Tetragonal KVF2Cl2 from first principles

This crystal was derived from KTiF2Cl2 (P4/mmm; itself a constructed crystal) by replacing Ti by V.

We optimised the atoms and lattice with plane-wave r2SCAN in VASP, keeping the symmetry. For comparison we relaxed it with PBEsol (Quantum ESPRESSO) and the machine-learned potential MACE-MPA-0.

Computing times, on virtual CPUs of a shared AMD EPYC server
Method | k-points | One run
r2SCAN (VASP) | 10×10×5 | not given
r2SCAN (GPAW) | 10×10×5 | 7 min on 8 CPUs
PBEsol (Quantum ESPRESSO) | 10×10×5 | not given
HSE06 (VASP) | 6×6×3 | not given
MACE-MPA-0 | n/a | under 1 s on 1 CPU
PBEsol+DMFT (w2dynamics) | 10×10×6 | not given
One run is the wall time to compute the 6-atom cell from scratch, at fixed geometry with those k-points, plus any analysis of its bands, orbitals and charges, which differs between methods. DMFT's k-points and times are for primitive cells, which can have fewer atoms, and one run covers its bands and all the iterations of its loop.

r2SCAN tends to overstate a metal's moments. r2SCAN often misses the gap of magnetic compounds like this one. The density of states is a broadened average over interpolated bands, and can be 20% or more from the value at the Fermi level itself. Bulk KVF2Cl2 was computed with parallel spins. At its relaxed geometry under PBEsol, one antiparallel start ends about 135 meV per magnetic atom higher, and no other order was tried. That test may not hold for r2SCAN, which finds much larger moments.

Formation energy (eV/atom): r2SCAN gives −2.566, PBEsol gives −2.241
Spin moment per atom (μB): r2SCAN gives 0.33, PBEsol gives 0.33
Volume per atom (Å³): r2SCAN gives 20.34, PBEsol gives 19.75, MACE-MPA-0 gives 22.09
Bulk modulus (GPa): MACE-MPA-0 gives 46
Density of states at E_F (states/eV per atom): r2SCAN gives 0.37, PBEsol gives 0.51

It has no band gap in r2SCAN, and the states at the Fermi level are mainly V d. Dynamical mean-field theory (PBEsol+DMFT in w2dynamics; U = 5.8 eV and J = 0.64 eV on V d; a static U of 4 eV on Cl p and 12 eV on F p) describes the paramagnet at 600 K. Such results depend on U and J, and a gap is typically 0.6 eV off. The paramagnet is an insulator, whose states are 86% V d just below the gap and 93% just above. It has a gap of about 1.5 eV and unscreened d moments of up to 2.0 μB.

At 0 K, MACE-MPA-0 finds it unstable, with imaginary vibration in a supercell of 24 atoms (down to 59i cm⁻¹).

Tetragonal, P4/mmm (No. 123), with a = 3.872 Å, c = 8.138 Å
F 2e (0, 1/2, 1/2)
Cl 2h (1/2, 1/2, 0.207)
K 1a (0, 0, 0)
V 1d (1/2, 1/2, 1/2)